Relaxed structures from a DFT study of ZrCl4 adsorbed on Si(111), with one H on each top Si atom

They can include metastable forms and reference structures, such as a clean host or a free molecule. Learned potentials proposed many of the starting structures, and made any amorphous part.

A slab (Cl4H18Si54Zr), relaxed in r2SCAN+rVV10 with the first 27 atoms held:
77
Lattice="11.531 0 0 -5.7655 9.9862 0 0 0 31" pbc="T T F"
H 1.922 1.11 5
H 5.766 1.11 5
H 9.609 1.11 5
H 0 4.438 5
H 3.844 4.438 5
H 7.687 4.438 5
H -1.922 7.767 5
H 1.922 7.767 5
H 5.766 7.767 5
Si 1.922 1.11 6.496
Si 5.766 1.11 6.496
Si 9.609 1.11 6.496
Si 0 4.438 6.496
Si 3.844 4.438 6.496
Si 7.687 4.438 6.496
Si -1.922 7.767 6.496
Si 1.922 7.767 6.496
Si 5.766 7.767 6.496
Si 0 0 7.28
Si 3.844 0 7.28
Si 7.687 0 7.28
Si -1.922 3.329 7.28
Si 1.922 3.329 7.28
Si 5.766 3.329 7.28
Si -3.844 6.657 7.28
Si 0 6.657 7.28
Si 3.844 6.657 7.28
Si 3.844 0.001 9.625
Si 7.69 0.001 9.633
Si 11.529 0.001 9.633
Si -1.921 3.326 9.633
Si 1.921 3.327 9.629
Si 5.768 3.327 9.629
Si -3.844 6.656 9.626
Si 0.001 6.656 9.626
Si 3.844 6.659 9.629
Si 0.001 2.218 10.428
Si 3.845 2.22 10.41
Si 7.688 2.218 10.428
Si -1.921 5.548 10.409
Si 1.924 5.546 10.41
Si 5.766 5.546 10.41
Si -3.842 8.876 10.407
Si 0 8.876 10.408
Si 3.845 8.876 10.43
Si 0.012 2.224 12.788
Si 3.845 2.221 12.758
Si 7.678 2.224 12.789
Si -1.921 5.55 12.756
Si 1.925 5.546 12.758
Si 5.765 5.545 12.758
Si -3.839 8.874 12.754
Si -0.002 8.874 12.754
Si 3.845 8.863 12.791
Si 1.936 1.1 13.529
Si 5.755 1.1 13.53
Si 9.611 1.109 13.514
Si 3.845 4.438 13.527
Si 0.001 4.451 13.53
Si 7.69 4.451 13.53
Si -1.92 7.766 13.521
Si 1.909 7.759 13.529
Si 5.782 7.759 13.529
H 1.969 1.078 15.021
H 5.724 1.079 15.022
H 9.611 1.111 15.024
H 3.845 4.439 15.023
H 0 4.488 15.022
H 7.691 4.488 15.023
H 1.871 7.74 15.021
H 5.821 7.74 15.021
H -1.92 7.768 15.017
Cl 0.041 2.223 17.039
Cl 7.659 2.227 17.041
Cl 3.846 8.822 17.006
Zr 9.615 1.089 17.612
Cl 9.618 1.059 19.931

A slab (Cl4H18Si54Zr), relaxed in r2SCAN+rVV10 with the first 27 atoms held:
77
Lattice="11.531 0 0 -5.7655 9.9862 0 0 0 31" pbc="T T F"
H 1.922 1.11 5
H 5.766 1.11 5
H 9.609 1.11 5
H 0 4.438 5
H 3.844 4.438 5
H 7.687 4.438 5
H -1.922 7.767 5
H 1.922 7.767 5
H 5.766 7.767 5
Si 1.922 1.11 6.496
Si 5.766 1.11 6.496
Si 9.609 1.11 6.496
Si 0 4.438 6.496
Si 3.844 4.438 6.496
Si 7.687 4.438 6.496
Si -1.922 7.767 6.496
Si 1.922 7.767 6.496
Si 5.766 7.767 6.496
Si 0 0 7.28
Si 3.844 0 7.28
Si 7.687 0 7.28
Si -1.922 3.329 7.28
Si 1.922 3.329 7.28
Si 5.766 3.329 7.28
Si -3.844 6.657 7.28
Si 0 6.657 7.28
Si 3.844 6.657 7.28
Si 3.844 0.003 9.625
Si 7.69 0.001 9.629
Si 11.529 0.001 9.629
Si 1.922 3.329 9.633
Si 5.766 3.329 9.633
Si 9.609 3.326 9.629
Si 0.003 6.656 9.625
Si 3.844 6.658 9.633
Si 7.685 6.656 9.625
Si 0.001 2.219 10.423
Si 3.844 2.22 10.423
Si 7.688 2.219 10.423
Si -1.921 5.549 10.401
Si 1.924 5.547 10.424
Si 5.765 5.547 10.423
Si -3.842 8.876 10.4
Si 0 8.876 10.401
Si 3.844 8.877 10.423
Si -1.922 5.552 12.744
Si -3.839 8.875 12.743
Si -0.004 8.875 12.743
Si 0 2.219 12.777
Si 3.845 2.206 12.78
Si 7.689 2.219 12.777
Si 1.911 5.555 12.781
Si 5.778 5.554 12.781
Si 3.844 8.877 12.777
Si 1.919 1.095 13.53
Si 5.771 1.096 13.53
Si 9.611 1.109 13.541
Si -0.014 4.442 13.53
Si 3.845 4.438 13.505
Si 7.703 4.441 13.53
Si -1.921 7.767 13.514
Si 1.912 7.778 13.529
Si 5.778 7.778 13.53
H 1.923 1.049 15.021
H 5.768 1.05 15.022
H 9.611 1.108 15.036
H 3.847 4.434 15.015
H -0.054 4.468 15.021
H 7.742 4.466 15.022
H -1.921 7.767 15.009
H 1.868 7.801 15.021
H 5.822 7.8 15.021
Cl 1.877 3.321 16.981
Cl 5.798 3.318 17
Cl 3.84 6.716 16.959
Zr 3.835 4.458 17.547
Cl 3.82 4.488 19.866

A slab (Cl4H18Si54Zr), relaxed in r2SCAN+rVV10 with the first 27 atoms held:
77
Lattice="11.531 0 0 -5.7655 9.9862 0 0 0 31" pbc="T T F"
H 1.922 1.11 5
H 5.766 1.11 5
H 9.609 1.11 5
H 0 4.438 5
H 3.844 4.438 5
H 7.687 4.438 5
H -1.922 7.767 5
H 1.922 7.767 5
H 5.766 7.767 5
Si 1.922 1.11 6.496
Si 5.766 1.11 6.496
Si 9.609 1.11 6.496
Si 0 4.438 6.496
Si 3.844 4.438 6.496
Si 7.687 4.438 6.496
Si -1.922 7.767 6.496
Si 1.922 7.767 6.496
Si 5.766 7.767 6.496
Si 0 0 7.28
Si 3.844 0 7.28
Si 7.687 0 7.28
Si -1.922 3.329 7.28
Si 1.922 3.329 7.28
Si 5.766 3.329 7.28
Si -3.844 6.657 7.28
Si 0 6.657 7.28
Si 3.844 6.657 7.28
Si 0 0 9.629
Si 3.844 0.001 9.627
Si 7.688 0 9.629
Si -1.921 3.329 9.629
Si 1.922 3.33 9.629
Si 5.766 3.33 9.629
Si -3.844 6.657 9.629
Si 0.001 6.657 9.629
Si 3.844 6.658 9.631
Si 0.001 2.219 10.414
Si 3.845 2.219 10.413
Si 7.688 2.219 10.414
Si -1.921 5.548 10.414
Si 1.922 5.548 10.419
Si 5.767 5.548 10.42
Si -3.842 8.877 10.412
Si 0 8.877 10.413
Si 3.845 8.877 10.419
Si 0.001 2.22 12.764
Si 3.845 2.217 12.763
Si 7.688 2.22 12.764
Si -1.92 5.548 12.764
Si 1.921 5.548 12.773
Si 5.769 5.548 12.774
Si -3.84 8.879 12.762
Si -0.002 8.879 12.763
Si 3.845 8.88 12.773
Si 1.923 1.11 13.528
Si 5.768 1.11 13.528
Si 9.611 1.115 13.529
Si -0.001 4.437 13.53
Si 3.845 4.434 13.526
Si 7.693 4.436 13.53
Si -1.92 7.767 13.528
Si 1.919 7.77 13.524
Si 5.772 7.771 13.524
H 1.923 1.109 15.024
H 5.768 1.11 15.024
H 9.611 1.13 15.024
H -0.012 4.429 15.025
H 3.843 4.415 15.02
H 7.706 4.428 15.025
H -1.921 7.768 15.024
H 1.903 7.778 15.019
H 5.789 7.783 15.017
Cl 1.951 5.591 17.311
Cl 5.752 5.598 17.265
Cl 3.844 8.886 17.27
Zr 3.859 6.696 18.047
Cl 3.891 6.713 20.368

A slab (Cl4H18Si54Zr), relaxed in r2SCAN+rVV10 with the first 27 atoms held:
77
Lattice="11.531 0 0 -5.7655 9.9862 0 0 0 31" pbc="T T F"
H 1.922 1.11 5
H 5.766 1.11 5
H 9.609 1.11 5
H 0 4.438 5
H 3.844 4.438 5
H 7.687 4.438 5
H -1.922 7.767 5
H 1.922 7.767 5
H 5.766 7.767 5
Si 1.922 1.11 6.496
Si 5.766 1.11 6.496
Si 9.609 1.11 6.496
Si 0 4.438 6.496
Si 3.844 4.438 6.496
Si 7.687 4.438 6.496
Si -1.922 7.767 6.496
Si 1.922 7.767 6.496
Si 5.766 7.767 6.496
Si 0 0 7.28
Si 3.844 0 7.28
Si 7.687 0 7.28
Si -1.922 3.329 7.28
Si 1.922 3.329 7.28
Si 5.766 3.329 7.28
Si -3.844 6.657 7.28
Si 0 6.657 7.28
Si 3.844 6.657 7.28
Si 0 0 9.629
Si 3.844 0 9.627
Si 7.688 0 9.627
Si -1.921 3.328 9.63
Si 1.922 3.329 9.63
Si 5.766 3.329 9.63
Si -3.844 6.657 9.63
Si 0 6.657 9.627
Si 3.845 6.657 9.63
Si 0.001 2.219 10.417
Si 3.845 2.218 10.415
Si 7.688 2.218 10.415
Si -1.92 5.548 10.415
Si 1.922 5.548 10.415
Si 5.766 5.547 10.423
Si -3.842 8.876 10.415
Si 0.001 8.876 10.409
Si 3.844 8.876 10.415
Si 0.001 2.218 12.77
Si 3.845 2.216 12.766
Si 7.688 2.216 12.767
Si -1.919 5.549 12.767
Si 1.921 5.549 12.767
Si 5.767 5.547 12.778
Si -3.84 8.877 12.766
Si 0.001 8.876 12.757
Si 3.842 8.877 12.766
Si 1.924 1.108 13.531
Si 5.767 1.105 13.527
Si 9.611 1.108 13.531
Si 0.002 4.438 13.531
Si 3.84 4.434 13.526
Si 7.694 4.434 13.527
Si -1.917 7.768 13.527
Si 1.92 7.768 13.527
Si 5.767 7.772 13.526
H 1.926 1.107 15.027
H 5.767 1.089 15.022
H 9.609 1.107 15.027
H 0.002 4.44 15.027
H 3.821 4.423 15.02
H 7.713 4.423 15.02
H -1.903 7.776 15.022
H 1.907 7.776 15.022
H 5.768 7.794 15.02
Cl 5.764 3.35 17.29
Cl 3.868 6.649 17.285
Cl 7.672 6.643 17.288
Zr 5.767 5.548 18.049
Cl 5.765 5.553 20.37
